Relaxed structures from a DFT study of the ligand transfer F* + AlCl(CH3)2 → CH3* + AlFCl(CH3), which hands CH3 to a top In atom (originally bonded to 6 F) on InF3(01-12)

They can include metastable forms and reference structures, such as a clean host or a free molecule. Learned potentials proposed many of the starting structures, and made any amorphous part.

A slab (AlC2ClF72H6In24), relaxed in r2SCAN+rVV10 with the first 24 atoms held:
106
Lattice="11.4597 0 0 5.7299 10.2496 0 0 0 27.5" pbc="T T F"
F 4.925 1.24 6.003
F 10.655 1.24 6.003
F 7.801 6.435 6
F 13.531 6.436 6
F 10.554 8.828 6.565
F 16.284 8.828 6.565
F 7.689 9.105 6.56
F 13.419 9.105 6.56
F 5.389 3.709 6.727
F 11.118 3.709 6.727
F 2.524 3.971 6.723
F 8.254 3.971 6.723
In 0.406 0.037 7.272
In 6.136 0.037 7.272
F 1.966 1.437 7.312
F 7.696 1.437 7.312
In 3.796 2.465 7.317
In 9.526 2.465 7.317
In 6.662 5.218 7.319
In 12.392 5.218 7.319
F 4.825 6.239 7.313
F 10.555 6.239 7.314
In 9 7.645 7.278
In 14.73 7.645 7.277
F 4.735 0.999 8.482
F 10.441 0.979 8.476
F 7.573 6.704 8.468
F 13.294 6.713 8.467
F 9.625 8.355 9.133
F 15.359 8.386 9.116
F 6.769 9.571 9.118
F 12.507 9.581 9.118
F 3.696 3.33 9.206
F 9.482 3.347 9.202
F 6.626 4.293 9.181
F 12.332 4.311 9.196
F 11.55 6.73 10.541
F 5.836 6.754 10.486
F 3.013 0.87 10.583
F 8.738 0.876 10.639
F 8.804 5.884 10.639
F 14.526 5.907 10.627
F 5.948 1.762 10.719
F 11.687 1.755 10.67
In 4.078 2.561 11.118
In 9.836 2.569 11.108
In 6.936 5.101 11.09
In 12.684 5.099 11.105
In 9.78 7.643 11.107
In 15.529 7.66 11.071
In 6.95 10.239 11.091
In 12.665 10.232 11.096
F 7.926 8.465 11.506
F 13.66 8.454 11.471
F 5.083 4.306 11.562
F 10.863 9.342 11.553
F 16.61 9.358 11.573
F 2.291 3.429 11.719
F 8.054 3.45 11.659
F 10.906 4.227 11.727
F 1.439 0.694 13.043
F 12.993 5.876 13.018
F 7.221 5.954 12.98
F 10.128 6.902 13.027
F 4.478 6.954 12.983
F 7.031 0.575 13.092
F 4.245 1.798 13.06
F 10.054 1.807 13.054
F 6.34 3.491 13.688
F 14.869 9.309 13.694
F 9.216 9.256 13.762
F 12.066 3.53 14.295
F 8.998 4.035 14.623
F 3.543 4.175 14.587
In 7.174 5.03 14.838
In 4.471 7.908 14.834
F 6.332 8.8 14.778
In 2.062 0.033 14.91
In 4.887 2.599 14.874
In 13.158 5.154 14.949
In 10.049 7.71 14.941
In 13.39 10.112 14.944
In 10.406 2.521 14.956
F 11.92 8.651 15.023
F 14.239 6.836 15.349
F 11.306 6.098 15.418
F 5.625 6.312 15.47
F 8.449 6.505 15.527
F 6.033 1.02 15.597
F 11.831 1.102 15.594
F 8.752 1.485 15.594
F 3.23 1.584 15.628
F 6.089 3.788 16.163
F 8.949 9.037 16.205
F 14.842 9.153 16.183
F 10.525 3.389 16.867
Cl 13.379 4.379 17.288
H 9.609 6.152 17.735
H 11.218 6.81 18.05
Al 11.251 4.252 18.232
C 10.499 6.046 18.363
H 11.873 2.046 19.374
H 10.198 6.293 19.385
C 11.492 3.015 19.707
H 10.554 2.83 20.238
H 12.201 3.403 20.445

A slab (AlC2ClF72H6In24), relaxed in r2SCAN+rVV10 with the first 24 atoms held:
106
Lattice="11.4597 0 0 5.7299 10.2496 0 0 0 27.5" pbc="T T F"
F 4.925 1.24 6.003
F 10.655 1.24 6.003
F 7.801 6.435 6
F 13.531 6.436 6
F 10.554 8.828 6.565
F 16.284 8.828 6.565
F 7.689 9.105 6.56
F 13.419 9.105 6.56
F 5.389 3.709 6.727
F 11.118 3.709 6.727
F 2.524 3.971 6.723
F 8.254 3.971 6.723
In 0.406 0.037 7.272
In 6.136 0.037 7.272
F 1.966 1.437 7.312
F 7.696 1.437 7.312
In 3.796 2.465 7.317
In 9.526 2.465 7.317
In 6.662 5.218 7.319
In 12.392 5.218 7.319
F 4.825 6.239 7.313
F 10.555 6.239 7.314
In 9 7.645 7.278
In 14.73 7.645 7.277
F 4.735 0.998 8.482
F 10.441 0.98 8.476
F 7.573 6.704 8.468
F 13.294 6.713 8.467
F 9.626 8.354 9.134
F 15.36 8.384 9.117
F 6.769 9.57 9.117
F 12.505 9.579 9.117
F 3.695 3.329 9.206
F 9.482 3.35 9.2
F 6.627 4.294 9.182
F 12.332 4.315 9.199
F 11.549 6.729 10.544
F 5.836 6.753 10.487
F 3.013 0.868 10.582
F 8.735 0.876 10.63
F 8.804 5.883 10.639
F 14.523 5.907 10.631
F 5.946 1.76 10.717
F 11.688 1.754 10.666
In 4.077 2.56 11.118
In 9.836 2.567 11.102
In 6.936 5.099 11.092
In 12.682 5.098 11.111
In 9.779 7.641 11.107
In 15.529 7.658 11.072
In 6.949 10.239 11.09
In 12.664 10.232 11.094
F 7.925 8.463 11.504
F 13.659 8.453 11.467
F 5.081 4.306 11.559
F 10.863 9.34 11.554
F 16.609 9.358 11.572
F 2.29 3.427 11.72
F 8.054 3.446 11.656
F 10.904 4.223 11.729
F 1.44 0.694 13.041
F 10.056 1.794 13.043
F 12.989 5.874 13.026
F 7.224 5.955 12.981
F 4.479 6.95 12.984
F 10.131 6.896 13.027
F 7.035 0.577 13.088
F 4.245 1.797 13.06
F 6.337 3.496 13.686
F 14.865 9.298 13.69
F 9.214 9.251 13.758
F 12.066 3.534 14.29
F 9.001 4.033 14.6
F 3.54 4.174 14.594
In 7.18 5.027 14.838
In 4.472 7.903 14.834
F 6.331 8.798 14.774
In 2.063 0.03 14.908
In 10.407 2.517 14.941
In 4.887 2.6 14.874
In 10.05 7.708 14.938
In 13.39 10.11 14.939
In 13.154 5.154 14.96
F 11.921 8.649 15.011
F 11.309 6.106 15.442
F 14.244 6.83 15.36
F 5.631 6.309 15.468
F 8.46 6.494 15.536
F 6.032 1.017 15.592
F 11.833 1.103 15.588
F 8.749 1.488 15.582
F 3.231 1.579 15.629
F 6.095 3.784 16.163
F 8.953 9.035 16.202
F 14.843 9.153 16.179
F 10.521 3.383 16.848
Cl 13.379 4.367 17.295
H 9.625 6.109 17.8
Al 11.256 4.186 18.243
H 11.22 6.751 18.199
C 10.496 5.969 18.448
H 12.024 1.982 19.288
H 10.164 6.157 19.472
C 11.492 2.867 19.647
H 10.527 2.527 20.033
H 12.054 3.261 20.498

A slab (AlC2ClF72H6In24), relaxed in r2SCAN+rVV10 with the first 24 atoms held:
106
Lattice="11.4597 0 0 5.7299 10.2496 0 0 0 27.5" pbc="T T F"
F 4.925 1.24 6.003
F 10.655 1.24 6.003
F 7.801 6.435 6
F 13.531 6.436 6
F 10.554 8.828 6.565
F 16.284 8.828 6.565
F 7.689 9.105 6.56
F 13.419 9.105 6.56
F 5.389 3.709 6.727
F 11.118 3.709 6.727
F 2.524 3.971 6.723
F 8.254 3.971 6.723
In 0.406 0.037 7.272
In 6.136 0.037 7.272
F 1.966 1.437 7.312
F 7.696 1.437 7.312
In 3.796 2.465 7.317
In 9.526 2.465 7.317
In 6.662 5.218 7.319
In 12.392 5.218 7.319
F 4.825 6.239 7.313
F 10.555 6.239 7.314
In 9 7.645 7.278
In 14.73 7.645 7.277
F 4.72 0.985 8.476
F 10.469 1.001 8.486
F 7.56 6.722 8.461
F 13.277 6.727 8.459
F 9.615 8.377 9.132
F 15.362 8.374 9.121
F 6.773 9.569 9.125
F 12.486 9.579 9.126
F 3.728 3.34 9.199
F 9.445 3.339 9.198
F 6.605 4.334 9.202
F 12.355 4.295 9.18
F 11.573 6.761 10.524
F 2.996 0.885 10.574
F 8.74 0.868 10.617
F 14.527 5.909 10.587
F 5.856 6.796 10.551
F 5.962 1.767 10.676
F 11.672 1.757 10.737
F 8.762 5.944 10.651
In 4.099 2.554 11.105
In 9.81 2.573 11.111
In 6.921 5.116 11.126
In 12.684 5.098 11.083
In 9.805 7.662 11.091
In 15.511 7.657 11.088
In 6.945 10.235 11.096
In 12.663 10.241 11.101
F 13.64 8.454 11.461
F 5.087 4.293 11.611
F 10.823 4.316 11.565
F 8.008 8.541 11.629
F 16.608 9.348 11.569
F 10.852 9.377 11.604
F 2.323 3.442 11.681
F 8.033 3.462 11.667
F 4.305 1.785 13.043
F 13.027 5.846 12.996
F 7.212 5.894 13.047
F 4.378 6.823 12.976
F 10.145 6.95 13.017
F 1.467 0.673 13.057
F 7.11 0.686 13.059
F 9.909 1.896 13.09
F 12.028 3.414 13.713
F 14.889 9.22 13.662
F 6.377 3.468 13.787
F 9.183 9.22 14.3
F 12.125 8.587 14.605
F 6.113 8.738 14.607
F 3.461 3.959 14.771
In 13.057 4.85 14.829
In 15.766 7.721 14.842
In 4.917 2.472 14.909
In 10.519 2.643 14.94
In 7.175 5.041 14.943
In 13.478 10.154 14.877
F 9.051 4.104 15.015
In 10.282 7.607 14.973
In 7.532 10.238 14.971
F 11.364 5.922 15.348
F 8.44 6.647 15.434
F 5.59 6.264 15.544
F 14.215 6.443 15.47
F 6.092 0.925 15.63
F 11.61 1.024 15.61
F 3.231 1.402 15.606
F 8.893 1.484 15.593
F 11.957 3.616 16.188
F 6.06 3.729 16.212
F 14.697 8.978 16.159
F 7.638 9.347 16.869
Cl 10.497 8.382 17.31
H 6.732 6.586 17.783
H 8.35 5.947 18.092
Al 8.364 8.504 18.249
C 7.627 6.707 18.401
H 3.302 0.458 19.367
H 7.336 6.47 19.427
C 8.588 9.767 19.704
H 7.632 10.011 20.177
H 9.236 9.366 20.489

A slab (CF71H3In24), relaxed in r2SCAN+rVV10 with the first 24 atoms held:
99
Lattice="11.4597 0 0 5.7299 10.2496 0 0 0 27.5" pbc="T T F"
F 4.925 1.24 6.003
F 10.655 1.24 6.003
F 7.801 6.435 6
F 13.531 6.436 6
F 10.554 8.828 6.565
F 16.284 8.828 6.565
F 7.689 9.105 6.56
F 13.419 9.105 6.56
F 5.389 3.709 6.727
F 11.118 3.709 6.727
F 2.524 3.971 6.723
F 8.254 3.971 6.723
In 0.406 0.037 7.272
In 6.136 0.037 7.272
F 1.966 1.437 7.312
F 7.696 1.437 7.312
In 3.796 2.465 7.317
In 9.526 2.465 7.317
In 6.662 5.218 7.319
In 12.392 5.218 7.319
F 4.825 6.239 7.313
F 10.555 6.239 7.314
In 9 7.645 7.278
In 14.73 7.645 7.277
F 4.716 0.986 8.477
F 10.473 1.014 8.491
F 7.543 6.746 8.455
F 13.292 6.717 8.459
F 9.618 8.436 9.094
F 15.377 8.356 9.125
F 12.464 9.565 9.126
F 3.717 3.328 9.205
F 9.427 3.325 9.2
F 6.603 4.325 9.193
F 12.374 4.275 9.172
F 6.764 9.634 9.175
F 11.564 6.718 10.428
F 3.004 0.848 10.641
F 8.727 0.83 10.629
F 8.759 5.897 10.561
F 14.522 5.885 10.599
F 5.861 6.776 10.564
F 5.953 1.73 10.677
F 11.687 1.717 10.819
In 9.799 7.618 10.985
In 4.092 2.545 11.105
In 9.811 2.533 11.095
In 6.931 5.093 11.12
In 12.675 5.085 11.082
In 15.512 7.634 11.092
In 12.648 10.208 11.11
In 6.961 10.2 11.212
F 13.62 8.408 11.404
F 10.812 4.291 11.508
F 5.097 4.281 11.599
F 8.019 8.46 11.6
F 10.878 9.261 11.643
F 16.598 9.318 11.615
F 2.326 3.449 11.706
F 8.039 3.439 11.66
F 10.174 6.736 12.848
F 4.354 1.793 13.025
F 7.283 5.905 13.029
F 12.949 5.897 13.001
F 4.352 6.777 12.977
F 7.043 0.612 13.086
F 9.888 1.865 13.077
F 1.544 0.54 13.201
F 11.971 3.498 13.681
F 14.71 9.108 13.655
F 6.398 3.49 13.766
F 9.308 9.199 14.172
F 6.024 8.734 14.512
F 3.488 4.061 14.668
In 10.261 7.528 14.707
In 13.051 4.87 14.82
In 15.753 7.708 14.835
In 4.915 2.524 14.888
In 10.524 2.623 14.912
In 7.199 5.051 14.917
In 13.457 10.17 14.926
F 9.091 4.142 14.958
F 12.007 8.623 14.962
In 7.581 10.118 15.176
F 11.386 6.035 15.454
F 14.196 6.461 15.497
F 8.518 6.654 15.46
F 11.572 1.031 15.584
F 3.265 1.539 15.59
F 8.855 1.529 15.585
F 5.65 6.292 15.555
F 6.11 0.996 15.661
F 11.954 3.659 16.161
F 6.091 3.77 16.198
F 14.726 9.011 16.166
C 7.977 9.285 17.112
H 7.489 8.321 17.227
H 9.053 9.183 17.266
H 7.593 9.991 17.847
